Relaxed structures from a DFT study of interstitial H near the interface of amorphous HfO2 on amorphous In3GaZn2O8

They can include metastable forms and reference structures, such as a clean host or a free molecule. Learned potentials proposed many of the starting structures, and made any amorphous part.

A periodic cell (Ga10HHf40In30O160Zn20, charge -1), relaxed in r2SCAN:
261
Lattice="11 0 0 0 11 0 0 0 26.6804" pbc="T T T"
O 4.322 5.673 0.289
In 1.776 9.273 0.3
O 5.074 10.932 0.461
Ga 0.829 4.081 0.718
O 3.546 8.244 0.69
O 10.463 5.366 0.814
In 9.613 1.841 0.944
Zn 5.037 1.821 1.064
O 0.511 7.715 1.103
O 6.989 5.315 1.4
O 8.896 7.359 1.543
O 7.385 9.646 1.458
Zn 6.934 7.482 1.568
In 9.626 9.408 1.81
O 0.526 2.629 1.878
O 0.719 10.176 1.905
O 1.936 5.03 1.972
In 4.815 9.531 2.02
In 3.695 6.461 2.087
In 1.762 0.973 2.255
In 8.881 5.268 2.299
Zn 7.235 0.379 2.356
O 3.531 2.147 2.386
O 9.239 0.401 2.476
O 6.368 2.228 2.511
Zn 5.974 4.106 2.494
Ga 0.791 6.449 2.453
O 9.093 3.2 2.727
O 5.372 7.617 2.77
O 3.114 10.411 3.005
Zn 3.033 3.784 3.329
O 2.187 7.32 3.307
O 4.603 5.006 3.464
O 10.529 5.859 3.64
O 5.792 10.684 3.572
Zn 4.319 0.925 3.805
In 1.57 9.201 3.826
O 10.294 9.052 3.891
Zn 7.747 2.418 3.958
In 10.945 3.467 3.977
O 0.688 1.317 4.226
O 7.888 5.619 4.206
In 9.969 0.099 4.552
In 5.755 6.575 4.685
In 9.247 7.362 4.701
O 1.852 3.874 4.843
O 8.02 0.68 4.94
O 7.275 8.08 4.875
O 3.528 1.397 5.444
In 6.658 9.928 5.376
O 7.035 3.088 5.654
O 9.77 3.685 5.663
Ga 8.067 4.655 5.84
O 3.878 6.883 5.777
O 1.892 9.135 5.885
In 1.559 1.405 6.21
In 2.605 5.248 6.243
O 6.308 5.471 6.357
O 4.76 9.714 6.402
O 10.755 0.115 6.534
O 9.878 8.019 6.569
Ga 3.428 8.423 6.662
Ga 4.252 0.445 6.856
In 7.64 1.45 6.949
Zn 5.478 3.577 6.852
Zn 0.324 9.224 7.005
O 7.511 10.375 7.238
O 5.574 1.571 7.423
O 8.783 5.383 7.436
O 3.794 4.172 7.517
O 0.986 5.595 7.455
In 10.532 4.045 7.689
O 2.72 0.422 7.849
Ga 9.114 7.128 7.94
O 0.847 2.369 7.955
O 9.066 2.348 8.111
Zn 6.457 6.036 8.158
O 2.996 8.105 8.483
In 10.337 0.614 8.572
O 6.352 4.054 8.793
O 7.517 7.608 8.766
O 0.542 9.773 8.906
Zn 1.377 6.703 9
In 7.041 9.735 9.131
O 10.368 7.05 9.29
Zn 5.411 1.329 9.419
Zn 2.11 2.087 9.396
In 2.653 10 9.452
In 4.348 4.456 9.551
O 4.91 10.408 9.625
O 7.273 1.159 9.744
In 8.014 3.349 9.782
O 10.026 4.28 9.821
O 5.328 6.399 9.761
O 9.09 10.046 9.761
O 3.997 2.461 9.925
O 2.672 5.647 10.187
Ga 10.525 8.803 10.289
O 10.446 1.249 10.528
In 3.728 7.402 10.608
O 2.299 0.549 10.759
Ga 9.777 5.942 10.803
O 1.269 7.881 10.765
In 6.978 7.09 11.034
O 1.647 3.036 11.201
O 7.981 5.286 11.186
O 6.587 9.116 11.165
In 8.563 0.579 11.274
O 9.143 7.689 11.356
In 10.609 3.079 11.625
O 3.462 9.166 11.613
Ga 5.09 10.145 11.59
O 8.494 2.709 11.798
Zn 0.757 0.401 11.86
In 3.556 1.969 11.968
O 4.033 4.098 12.119
In 2.042 4.881 12.079
O 10.836 9.7 12.093
O 10.861 5.277 12.194
O 5.415 0.907 12.258
O 5.256 6.831 12.469
In 1.383 8.352 12.8
Zn 8.091 4.264 12.919
In 9.136 8.806 13.128
O 8.065 10.696 13.051
O 10.797 1.518 13.164
Ga 4.986 5.172 13.219
O 2.263 6.495 13.46
O 2.595 1.008 13.586
O 5.177 9.862 13.67
O 6.408 4.17 13.764
O 10.691 7.576 13.949
Zn 5.811 8.036 13.942
O 1.213 3.919 13.95
O 7.675 7.691 14.03
Hf 6.355 0.418 14.199
O 9.25 4.663 14.416
Hf 0.073 5.657 14.392
Zn 3.369 10.382 14.35
Zn 9.765 0.732 14.683
Hf 1.168 2.06 14.686
O 2.246 8.784 14.729
O 4.338 5.324 14.985
O 5.219 1.956 15.064
O 8.069 0.435 15.402
Hf 3.118 6.961 15.382
O 0.46 10.952 15.385
Zn 8.316 6.721 15.511
O 10.412 2.435 15.682
Hf 5.836 3.917 15.723
O 4.883 7.982 15.664
O 1.523 5.843 15.961
O 2.46 2.412 16.22
O 5.827 10.772 16.158
O 10.026 5.99 16.283
O 3.1 10.762 16.301
O 7.502 2.823 16.357
Hf 9.264 3.909 16.414
O 6.992 5.452 16.355
Hf 1.356 9.75 16.639
Hf 4.343 1.243 16.816
O 7.645 7.953 17.02
Hf 5.812 8.944 17.172
Hf 7.798 0.941 17.314
O 4.683 3.424 17.313
O 2.521 7.838 17.332
O 10.809 8.313 17.371
O 0.114 4.106 17.621
O 9.493 10.691 17.648
Hf 0.628 6.439 17.7
Hf 2 3.329 17.908
O 8.611 4.637 18.233
O 5.946 1.288 18.29
O 9.229 2.065 18.279
Hf 7.078 6.032 18.314
Hf 9.039 8.82 18.31
O 5.304 7.396 18.405
O 4.49 9.9 18.523
O 7.231 10.037 18.496
O 1.302 10.659 18.471
O 3.367 1.902 18.657
O 2.182 5.178 18.744
O 0.895 2.118 19.111
Hf 10.49 0.551 19.227
O 5.963 4.844 19.318
Hf 3.564 8.145 19.292
Hf 5.243 3.015 19.395
Hf 10.038 3.66 19.439
O 10.661 5.862 19.521
O 8.357 7.186 19.459
O 1.438 7.707 19.724
Hf 2.524 0.644 20.046
O 10.006 9.479 19.996
Hf 5.924 10.701 20.019
O 6.836 2.475 20.47
Hf 1.504 5.767 20.64
O 3.594 6.617 20.64
O 4.539 1.036 20.698
O 9.841 1.916 20.715
O 2.744 9.67 20.707
O 8.755 4.501 20.784
O 5.155 9.061 20.924
O 0.666 0.159 20.993
O 0.503 3.969 21.024
O 4.256 3.679 21.08
Hf 9.285 6.364 21.129
Hf 0.711 9.066 21.185
O 7.385 10.727 21.343
O 2.32 1.896 21.678
O 0.085 6.969 21.893
Hf 7.478 3.479 21.982
O 8.01 7.658 22.019
Hf 0.35 2.112 22.064
Hf 4.37 5.467 22.134
O 6.386 5.205 22.268
O 2.249 5.629 22.523
Hf 4.158 2.133 22.609
Hf 3.955 9.093 22.559
Hf 8.23 9.572 22.625
O 1.993 8.531 22.807
O 10.245 9.39 22.796
O 4.172 0.008 23.07
O 6.196 2.365 23.23
O 8.765 5.41 23.162
O 4.917 7.303 23.209
O 8.913 2.607 23.25
O 4.04 4.046 23.563
Hf 7.119 6.644 23.644
O 0.61 0.665 23.718
O 0.489 3.236 23.774
Hf 1.341 6.866 23.814
O 7.218 8.723 24.169
O 8.636 10.942 24.229
O 3.258 1.855 24.529
Hf 9.783 4.129 24.475
Hf 7.533 1.719 24.677
Hf 10.514 10.241 24.702
O 3.872 9.137 24.794
O 6.147 0.214 24.887
O 10.832 5.937 24.855
O 5.784 5.73 24.977
O 2.821 6.298 24.999
Hf 4.134 0.088 25.205
Hf 1.21 1.839 25.287
O 0.605 8.485 25.257
O 8.075 3.552 25.463
Hf 3.867 4.248 25.538
O 8.262 6.577 25.516
Hf 4.518 7.328 25.609
H 7.571 7.069 26.02
O 10.612 3.087 26.134
Hf 7.272 9.911 26.057
O 10.846 0.547 26.204
O 2.161 3.511 26.245
O 9.291 9.167 26.204
O 5.302 3.069 26.292
Zn 6.703 4.592 26.325
O 2.386 0.241 26.351
Hf 10.136 7.155 26.376
O 6.212 8.124 26.471
O 7.933 0.964 26.606

A periodic cell (Ga10HHf40In30O160Zn20, charge +1), relaxed in r2SCAN:
261
Lattice="11 0 0 0 11 0 0 0 26.6804" pbc="T T T"
O 4.339 5.699 0.319
In 1.779 9.258 0.274
O 5.11 10.95 0.492
Ga 0.842 4.091 0.729
O 3.543 8.258 0.72
In 9.625 1.853 0.948
O 10.494 5.391 0.875
Zn 5.08 1.84 1.08
O 0.497 7.746 1.122
O 7.021 5.326 1.417
O 7.385 9.654 1.486
O 8.898 7.371 1.589
Zn 6.936 7.472 1.582
In 9.608 9.426 1.801
O 0.576 2.623 1.9
O 0.706 10.191 1.891
In 1.85 0.958 2.03
O 1.948 5.047 1.974
In 4.844 9.53 2.013
In 3.682 6.487 2.106
Zn 7.222 0.418 2.314
In 8.899 5.268 2.333
O 3.572 2.146 2.401
Ga 0.773 6.447 2.446
O 9.234 0.419 2.481
O 6.434 2.28 2.496
Zn 5.969 4.131 2.478
O 9.143 3.202 2.752
O 5.371 7.624 2.792
O 3.114 10.418 2.949
Zn 3.048 3.789 3.291
O 2.156 7.345 3.301
O 4.616 5.018 3.464
O 5.777 10.729 3.561
O 10.516 5.92 3.663
In 1.53 9.242 3.723
Zn 4.237 0.879 3.848
O 10.266 9.089 3.886
Zn 7.758 2.444 3.976
In 10.999 3.383 3.985
O 0.704 1.261 4.238
O 7.895 5.622 4.231
In 9.944 0.127 4.53
In 5.762 6.584 4.691
In 9.242 7.374 4.681
O 1.865 3.951 4.771
O 7.284 8.11 4.823
O 8.004 0.693 4.941
In 6.639 9.945 5.34
O 3.492 1.356 5.497
O 9.787 3.639 5.631
O 7.045 3.099 5.678
O 3.838 6.909 5.686
O 1.846 9.289 5.769
Ga 8.086 4.651 5.857
In 1.538 1.161 6.235
In 2.608 5.258 6.224
O 4.74 9.71 6.329
O 6.327 5.517 6.372
O 10.667 0.044 6.517
Ga 3.355 8.465 6.54
O 9.89 7.947 6.557
Ga 4.253 0.413 6.91
Zn 5.497 3.588 6.884
In 7.624 1.433 6.971
Zn 0.319 9.169 6.992
O 7.471 10.354 7.209
O 5.564 1.571 7.415
O 8.832 5.316 7.437
O 3.824 4.237 7.508
O 1.005 5.536 7.46
In 10.576 3.978 7.67
O 2.723 0.295 7.895
O 0.855 2.262 7.919
Ga 9.144 7.053 7.946
O 9.082 2.328 8.083
Zn 6.356 6.062 8.187
O 2.841 8.09 8.274
In 10.312 0.577 8.568
O 7.534 7.555 8.748
O 6.333 4.08 8.801
O 0.494 9.761 8.864
Zn 1.464 6.719 8.972
In 7.026 9.674 9.101
O 10.416 7.021 9.286
Zn 5.416 1.31 9.432
Zn 2.126 1.942 9.36
In 2.633 9.799 9.524
In 4.308 4.459 9.568
O 4.971 10.376 9.588
O 7.287 1.199 9.697
O 9.053 10.027 9.733
In 8.015 3.357 9.757
O 10.045 4.242 9.798
O 5.269 6.427 9.828
O 3.983 2.439 9.886
O 2.64 5.647 10.235
Ga 10.51 8.795 10.262
O 10.433 1.2 10.521
O 2.31 0.456 10.74
O 1.336 8.017 10.714
Ga 9.801 5.907 10.783
In 7.006 7.061 11.01
In 3.75 7.202 11.095
O 1.652 2.963 11.193
O 8.004 5.257 11.167
O 6.646 9.091 11.173
In 8.528 0.562 11.252
O 9.167 7.659 11.335
In 10.604 3.032 11.589
O 3.542 9.159 11.6
Ga 5.148 10.127 11.563
O 8.493 2.689 11.77
Zn 0.764 0.383 11.854
In 3.558 1.919 11.934
O 4.054 4.077 12.084
In 2.027 4.793 12.113
O 10.805 9.692 12.085
O 5.433 0.888 12.228
O 10.865 5.239 12.186
O 5.384 6.767 12.538
In 1.339 8.344 12.796
Zn 8.057 4.213 12.903
O 8.07 10.7 13.046
In 9.128 8.795 13.105
O 10.814 1.511 13.156
O 2.581 6.592 13.206
Ga 4.986 5.103 13.255
O 2.603 0.994 13.573
O 5.204 9.853 13.679
O 6.398 4.093 13.789
O 10.705 7.503 13.889
O 1.228 3.933 13.966
Zn 5.864 8.045 13.984
O 7.716 7.694 14.065
Hf 6.361 0.416 14.213
Zn 3.377 10.365 14.333
O 9.188 4.607 14.424
Hf 10.97 5.587 14.387
Zn 9.767 0.73 14.671
Hf 1.176 2.035 14.691
O 2.231 8.768 14.695
O 4.318 5.291 14.997
O 5.197 1.927 15.085
Hf 3.14 6.977 15.343
O 8.076 0.429 15.403
O 0.472 10.954 15.386
Zn 8.287 6.705 15.555
O 10.421 2.44 15.666
O 4.893 7.972 15.675
Hf 5.818 3.888 15.757
O 1.485 5.917 15.85
O 2.453 2.379 16.235
O 5.851 10.761 16.182
O 9.993 5.949 16.28
O 3.111 10.72 16.29
O 7.478 2.796 16.383
Hf 9.241 3.867 16.445
O 6.964 5.434 16.379
Hf 1.356 9.738 16.649
Hf 4.339 1.205 16.838
O 7.637 7.938 17.044
Hf 5.812 8.936 17.2
Hf 7.791 0.912 17.322
O 4.66 3.403 17.339
O 2.521 7.825 17.314
O 10.805 8.289 17.367
O 0.128 4.106 17.614
Hf 0.636 6.416 17.663
O 9.489 10.675 17.661
Hf 2.013 3.31 17.92
O 5.945 1.27 18.314
O 9.243 2.067 18.258
O 8.605 4.627 18.256
Hf 7.061 6.019 18.338
Hf 9.044 8.802 18.325
O 5.296 7.386 18.424
O 4.483 9.897 18.539
O 7.23 10.02 18.519
O 1.303 10.649 18.476
O 3.366 1.876 18.675
O 2.179 5.184 18.724
O 0.897 2.114 19.124
Hf 10.491 0.548 19.228
O 5.956 4.824 19.342
Hf 3.558 8.138 19.303
Hf 5.237 2.994 19.414
Hf 10.042 3.661 19.444
O 10.663 5.866 19.519
O 8.343 7.177 19.477
O 1.447 7.713 19.735
O 10.009 9.465 20.007
Hf 5.925 10.697 20.04
Hf 2.522 0.633 20.066
O 6.835 2.462 20.489
Hf 1.504 5.771 20.633
O 3.592 6.604 20.65
O 4.536 1.031 20.725
O 9.837 1.918 20.713
O 2.74 9.667 20.734
O 8.771 4.498 20.814
O 5.147 9.058 20.948
O 0.657 0.159 21.003
O 0.512 3.966 21.029
O 4.257 3.671 21.107
Hf 9.284 6.37 21.129
Hf 0.708 9.062 21.197
O 7.383 10.73 21.367
O 2.318 1.889 21.699
O 0.083 6.972 21.901
Hf 7.466 3.483 21.987
O 8.01 7.662 22.043
Hf 0.347 2.116 22.057
Hf 4.361 5.46 22.148
O 6.378 5.218 22.285
O 2.241 5.626 22.533
Hf 4.152 2.128 22.627
Hf 3.945 9.103 22.575
Hf 8.218 9.573 22.646
O 1.985 8.53 22.832
O 10.234 9.399 22.82
O 4.184 0.008 23.109
O 8.758 5.419 23.194
O 6.19 2.376 23.258
O 8.896 2.613 23.271
O 4.891 7.319 23.252
O 4.029 4.043 23.591
O 0.615 0.665 23.734
Hf 7.117 6.649 23.656
O 0.474 3.236 23.789
Hf 1.339 6.859 23.816
O 7.207 8.727 24.202
O 8.62 10.947 24.267
Hf 9.767 4.142 24.482
O 3.232 1.836 24.552
Hf 7.523 1.737 24.694
Hf 10.506 10.257 24.706
O 6.135 0.228 24.917
O 10.828 5.944 24.888
O 3.817 9.162 24.856
O 5.78 5.74 24.997
O 2.814 6.303 25.031
Hf 4.137 0.104 25.241
Hf 1.199 1.877 25.274
O 0.597 8.502 25.275
O 8.087 3.554 25.503
Hf 3.875 4.277 25.56
O 8.255 6.589 25.55
Hf 4.512 7.342 25.615
H 7.562 7.087 26.043
Hf 7.267 9.921 26.071
O 10.864 0.573 26.218
O 10.618 3.121 26.169
O 9.293 9.182 26.24
O 5.309 3.09 26.317
O 2.176 3.514 26.269
Zn 6.715 4.615 26.333
Hf 10.132 7.165 26.394
O 2.414 0.302 26.505
O 6.194 8.147 26.511
O 7.93 0.975 26.646

A periodic cell (Ga10HHf40In30O160Zn20, charge +1), relaxed in r2SCAN:
261
Lattice="11 0 0 0 11 0 0 0 26.6804" pbc="T T T"
In 1.702 9.267 0.275
O 4.364 5.724 0.445
O 5.057 0.044 0.511
Ga 0.846 4.104 0.739
O 3.437 8.238 0.722
H 5.28 5.557 0.756
In 9.61 1.84 0.935
O 10.49 5.396 0.91
Zn 5.076 1.919 1.083
O 0.353 7.81 1.135
O 6.872 5.304 1.403
Zn 6.902 7.498 1.493
O 7.426 9.641 1.475
O 8.823 7.32 1.575
In 9.617 9.392 1.784
O 0.583 2.65 1.926
In 4.817 9.536 1.939
O 0.687 10.239 1.898
In 1.86 0.982 2.023
O 1.932 5.116 1.963
In 3.57 6.588 2.226
Zn 7.213 0.406 2.292
In 8.816 5.266 2.31
O 3.568 2.177 2.413
Ga 0.659 6.466 2.408
O 9.221 0.416 2.471
O 6.42 2.266 2.532
Zn 5.958 4.098 2.622
O 9.111 3.209 2.715
O 5.34 7.644 2.772
O 3.106 10.423 2.932
Zn 3.007 3.813 3.279
O 2.001 7.369 3.347
O 4.569 5.052 3.481
O 5.769 10.703 3.524
O 10.438 5.904 3.658
In 1.491 9.3 3.727
Zn 4.245 0.872 3.832
O 10.23 9.09 3.878
Zn 7.776 2.43 3.984
In 10.97 3.392 3.973
O 0.684 1.258 4.242
O 7.807 5.587 4.2
In 9.92 0.128 4.518
In 5.743 6.599 4.688
In 9.217 7.367 4.674
O 1.829 3.979 4.758
O 7.27 8.1 4.837
O 7.982 0.688 4.944
In 6.62 9.944 5.319
O 3.478 1.351 5.479
O 9.741 3.621 5.608
O 3.798 6.933 5.646
O 7.01 3.093 5.672
Ga 8.045 4.648 5.846
O 1.827 9.35 5.771
In 1.522 1.131 6.228
In 2.587 5.271 6.216
O 4.723 9.716 6.312
O 6.299 5.525 6.374
O 10.63 0.042 6.512
O 9.878 7.942 6.547
Ga 3.328 8.485 6.52
Ga 4.24 0.419 6.896
Zn 5.472 3.589 6.884
In 7.602 1.429 6.972
Zn 0.294 9.173 6.987
O 7.437 10.351 7.201
O 5.543 1.577 7.417
O 8.822 5.319 7.408
O 3.806 4.257 7.503
O 0.984 5.532 7.456
In 10.556 3.971 7.652
O 2.717 0.3 7.894
O 0.838 2.255 7.906
Ga 9.135 7.049 7.938
O 9.062 2.332 8.076
Zn 6.34 6.067 8.187
O 2.818 8.094 8.249
In 10.296 0.583 8.562
O 7.528 7.551 8.747
O 6.32 4.086 8.799
O 0.48 9.767 8.857
Zn 1.454 6.719 8.965
In 7.012 9.669 9.095
Zn 2.117 1.94 9.347
O 10.406 7.023 9.279
Zn 5.399 1.303 9.429
In 2.621 9.794 9.519
In 4.296 4.465 9.566
O 4.956 10.371 9.591
O 7.272 1.204 9.692
O 9.038 10.029 9.727
In 8 3.36 9.757
O 10.03 4.245 9.787
O 5.259 6.433 9.832
O 3.971 2.443 9.878
O 2.632 5.655 10.232
Ga 10.501 8.799 10.256
O 10.419 1.202 10.517
O 2.302 0.456 10.733
O 1.332 8.029 10.702
Ga 9.795 5.907 10.777
In 7.002 7.063 11.009
In 3.747 7.2 11.109
In 8.513 0.563 11.245
O 1.645 2.965 11.185
O 7.998 5.258 11.166
O 6.638 9.093 11.17
O 9.162 7.661 11.332
In 10.596 3.035 11.581
O 3.533 9.16 11.612
Ga 5.14 10.127 11.566
Zn 0.755 0.389 11.844
O 8.485 2.69 11.767
In 3.552 1.92 11.925
O 4.053 4.081 12.078
In 2.022 4.793 12.107
O 10.8 9.696 12.078
O 5.429 0.89 12.225
O 10.861 5.239 12.179
O 5.387 6.769 12.543
In 1.347 8.359 12.787
Zn 8.058 4.216 12.903
O 8.067 10.701 13.042
In 9.13 8.797 13.104
O 10.822 1.519 13.154
O 2.581 6.598 13.195
Ga 4.985 5.103 13.254
O 2.612 1.001 13.573
O 5.209 9.857 13.681
O 6.401 4.1 13.792
O 10.715 7.511 13.879
O 1.236 3.942 13.966
Zn 5.87 8.049 13.988
O 7.723 7.701 14.073
Hf 6.365 0.422 14.213
Zn 3.382 10.371 14.335
O 9.197 4.611 14.418
Hf 10.979 5.599 14.384
Zn 9.779 0.732 14.668
Hf 1.189 2.044 14.688
O 2.238 8.775 14.692
O 4.319 5.297 14.994
O 5.206 1.933 15.092
Hf 3.147 6.988 15.342
O 8.086 0.442 15.397
O 0.484 10.958 15.383
Zn 8.29 6.708 15.564
O 10.435 2.438 15.665
O 4.902 7.979 15.68
Hf 5.825 3.901 15.762
O 1.495 5.928 15.848
O 2.47 2.386 16.232
O 5.865 10.766 16.184
O 10.006 5.958 16.27
O 3.122 10.724 16.294
O 7.489 2.809 16.38
Hf 9.258 3.87 16.432
O 6.953 5.453 16.39
Hf 1.364 9.747 16.654
Hf 4.349 1.209 16.842
O 7.652 7.942 17.054
Hf 5.828 8.94 17.203
Hf 7.801 0.921 17.317
O 2.532 7.833 17.317
O 4.673 3.421 17.351
O 10.817 8.294 17.374
O 0.147 4.115 17.603
Hf 0.649 6.419 17.666
O 9.497 10.684 17.66
Hf 2.031 3.32 17.918
O 8.628 4.646 18.229
O 5.956 1.279 18.313
O 9.254 2.078 18.252
Hf 9.056 8.809 18.332
Hf 7.083 6.026 18.355
O 5.311 7.392 18.43
O 4.504 9.904 18.542
O 7.243 10.03 18.528
O 1.307 10.667 18.476
O 3.377 1.884 18.677
O 2.191 5.188 18.731
O 0.908 2.133 19.13
Hf 10.497 0.56 19.229
Hf 3.574 8.149 19.303
Hf 5.256 3.004 19.42
Hf 10.059 3.673 19.432
O 5.99 4.834 19.385
O 10.684 5.866 19.521
O 8.358 7.19 19.499
O 1.464 7.714 19.743
O 10.022 9.481 20.003
Hf 5.937 10.71 20.044
Hf 2.517 0.66 20.075
O 6.836 2.431 20.505
Hf 1.529 5.776 20.647
O 3.62 6.608 20.636
O 4.535 1.037 20.729
O 9.839 1.935 20.708
O 8.733 4.498 20.747
O 2.738 9.688 20.728
O 0.656 0.175 21.009
O 5.14 9.071 20.954
O 4.273 3.687 21.101
O 0.502 3.985 21.051
Hf 9.309 6.343 21.143
Hf 0.711 9.066 21.193
O 7.377 10.68 21.397
O 2.315 1.915 21.713
O 0.116 6.961 21.915
Hf 7.51 3.466 21.988
Hf 0.334 2.131 22.074
Hf 4.422 5.495 22.133
O 8.03 7.593 22.108
O 6.42 5.19 22.401
O 2.301 5.642 22.547
Hf 4.167 2.143 22.614
Hf 3.917 9.145 22.564
Hf 8.21 9.51 22.664
O 1.976 8.548 22.827
O 10.227 9.391 22.798
O 4.153 0.051 23.122
O 8.864 5.355 23.102
O 6.209 2.35 23.257
O 8.931 2.59 23.259
O 4.782 7.351 23.292
O 4.067 4.059 23.559
O 0.643 0.66 23.74
O 0.474 3.238 23.814
Hf 7.262 6.564 23.805
Hf 1.391 6.853 23.837
O 7.262 8.624 24.277
O 8.626 10.892 24.253
Hf 9.772 4.177 24.516
O 3.284 1.92 24.599
Hf 7.553 1.667 24.655
Hf 10.53 10.237 24.682
O 3.761 9.21 24.848
O 6.139 0.168 24.907
O 10.945 5.907 24.897
O 5.746 5.782 25.057
O 2.837 6.248 25.137
O 0.604 8.494 25.244
Hf 4.134 0.143 25.258
Hf 1.189 1.885 25.29
O 8.124 3.441 25.501
Hf 3.87 4.241 25.497
O 8.391 6.224 25.514
Hf 4.486 7.42 25.533
Hf 7.286 9.877 26.071
O 10.832 0.566 26.199
O 10.638 3.121 26.2
O 9.289 9.13 26.207
O 2.188 3.518 26.294
Zn 6.891 4.649 26.254
Hf 10.023 7.101 26.343
O 5.326 3.2 26.358
O 2.379 0.315 26.485
O 7.922 0.933 26.631
O 6.002 8.297 26.582
